Relaxed structures: F-43m GaAs(110) on Pnma LaScO3(100)

2 cells of GaAs(110) on 1 of LaScO3(100), with [001] along [001]; the film is strained by +1.2% and +0.4% in the plane and −0.2% along its normal. The learned potential PET-MAD placed the film on the substrate, for up to three pairs of terminations. DFT then relaxed up to 6 Å on each side of the interface, with the rest of the substrate held and the rest of the film rigid, and the same atoms of each slab alone.

The interface (24 As, 24 Ga, 14 La, 42 O and 14 Sc atoms), relaxed in r2SCAN+rVV10:
118
Lattice="5.6724 0 0 0 8.0829 0 0 0 56" pbc="T T F"
O 3.719 0.116 6.513
O 3.719 3.926 6.51
O 0.506 2.023 7.144
La 2.951 6.065 7.229
Sc 5.503 3.946 7.449
Sc 5.505 0.099 7.45
La 2.805 2.026 7.541
O 5.271 6.064 7.529
O 1.635 4.442 8.546
O 1.635 7.681 8.547
O 4.559 0.4 9.164
O 4.556 3.637 9.163
La 0.1 6.063 9.99
O 2.276 2.022 10.063
Sc 2.808 0.011 10.253
Sc 2.808 4.032 10.254
O 3.377 6.063 10.384
La 5.62 2.022 10.565
O 1.157 4.469 11.45
O 1.157 7.655 11.45
O 3.993 0.427 11.982
O 3.993 3.614 11.982
La 2.774 6.062 12.909
O 0.564 2.021 12.975
Sc 0 0 13.163
Sc 0 4.041 13.163
La 2.898 2.021 13.417
O 5.108 6.062 13.351
O 1.679 4.469 14.343
O 1.679 7.655 14.343
O 4.516 0.427 14.876
O 4.516 3.614 14.876
La 0.062 6.062 15.802
O 2.272 2.021 15.868
Sc 2.836 0 16.056
Sc 2.836 4.041 16.056
O 3.4 6.062 16.244
La 5.61 2.021 16.31
O 1.157 4.469 17.236
O 1.157 7.655 17.236
O 3.993 0.427 17.769
O 3.993 3.614 17.769
La 2.774 6.062 18.695
O 0.564 2.021 18.761
Sc 0 0 18.949
Sc 0 4.041 18.949
O 5.108 6.062 19.137
La 2.898 2.021 19.203
O 1.679 4.469 20.129
O 1.679 7.655 20.129
O 4.516 0.378 20.67
O 4.516 3.663 20.67
O 2.363 2.021 21.618
La 0.031 6.062 21.62
Sc 2.84 4.048 21.848
Sc 2.84 8.076 21.848
La 0.027 2.021 21.974
O 3.29 6.062 22.066
O 1.072 4.3 22.888
O 1.072 7.825 22.887
O 3.823 0.35 23.72
O 3.823 3.691 23.721
O 0.441 2.02 24.317
O 5.231 6.062 24.257
Sc 0.005 4.088 24.555
La 2.859 6.061 24.563
Sc 0.005 8.036 24.555
La 2.684 2.02 25.009
O 1.684 4.223 25.789
O 1.683 7.898 25.789
As 5.032 2.017 27.242
As 4.856 6.058 27.283
Ga 0.742 4.137 27.482
Ga 0.742 7.98 27.482
Ga 3.692 2.016 29.296
As 2.255 4.035 29.378
Ga 3.657 6.058 29.379
As 2.255 8.081 29.378
As 5.058 2.016 31.341
Ga 0.803 0.006 31.357
Ga 0.804 4.026 31.357
As 5.083 6.058 31.363
Ga 3.646 2.016 33.343
As 2.238 4.037 33.343
Ga 3.646 6.057 33.343
As 2.238 8.078 33.343
As 5.075 2.016 35.336
Ga 0.81 4.036 35.336
As 5.075 6.058 35.336
Ga 0.81 8.078 35.336
Ga 3.646 2.016 37.329
As 2.238 4.037 37.329
Ga 3.646 6.057 37.329
As 2.238 8.078 37.329
As 5.075 2.016 39.321
Ga 0.81 4.036 39.321
As 5.075 6.058 39.321
Ga 0.81 8.078 39.321
Ga 3.646 2.016 41.314
As 2.238 4.037 41.314
Ga 3.646 6.057 41.314
As 2.238 8.078 41.314
As 5.075 2.016 43.307
Ga 0.81 4.036 43.307
As 5.075 6.058 43.307
Ga 0.81 8.078 43.307
Ga 3.632 2.016 45.283
As 2.214 4.037 45.313
Ga 3.632 6.057 45.283
As 2.214 8.078 45.313
As 5.085 2.013 47.277
As 5.085 6.054 47.277
Ga 0.823 4.034 47.371
Ga 0.823 8.075 47.371
Ga 3.241 2.01 48.849
Ga 3.241 6.051 48.849
As 2.058 4.029 49.512
As 2.058 8.071 49.512

The strained slab of F-43m GaAs(110) alone (24 As and 24 Ga atoms), relaxed in r2SCAN+rVV10:
48
Lattice="5.6724 0 0 0 8.0829 0 0 0 35.84" pbc="T T F"
As 4.919 2.009 6.734
As 4.92 6.051 6.734
Ga 0.431 4.03 7.394
Ga 0.43 8.072 7.394
Ga 3.687 2.014 8.875
Ga 3.688 6.054 8.875
As 2.275 4.034 8.966
As 2.276 8.074 8.965
As 5.082 2.016 10.93
As 5.082 6.058 10.93
Ga 0.827 4.037 10.961
Ga 0.828 8.078 10.96
Ga 3.676 2.016 12.937
As 2.268 4.038 12.937
Ga 3.676 6.058 12.937
As 2.268 8.079 12.937
As 5.104 2.017 14.93
Ga 0.84 4.037 14.93
As 5.104 6.058 14.93
Ga 0.84 8.079 14.93
Ga 3.676 2.016 16.923
As 2.268 4.038 16.923
Ga 3.676 6.058 16.923
As 2.268 8.079 16.923
As 5.104 2.017 18.915
Ga 0.84 4.037 18.915
As 5.104 6.058 18.915
Ga 0.84 8.079 18.915
Ga 3.676 2.016 20.908
As 2.268 4.038 20.908
Ga 3.676 6.058 20.908
As 2.268 8.079 20.908
As 5.104 2.017 22.901
Ga 0.84 4.037 22.901
As 5.104 6.058 22.901
Ga 0.84 8.079 22.901
Ga 3.662 2.017 24.877
As 2.244 4.037 24.907
Ga 3.662 6.058 24.877
As 2.244 8.079 24.907
As 5.114 2.014 26.871
As 5.114 6.055 26.871
Ga 0.853 4.035 26.965
Ga 0.853 8.076 26.965
Ga 3.271 2.011 28.443
Ga 3.271 6.052 28.443
As 2.088 4.03 29.106
As 2.088 8.072 29.106
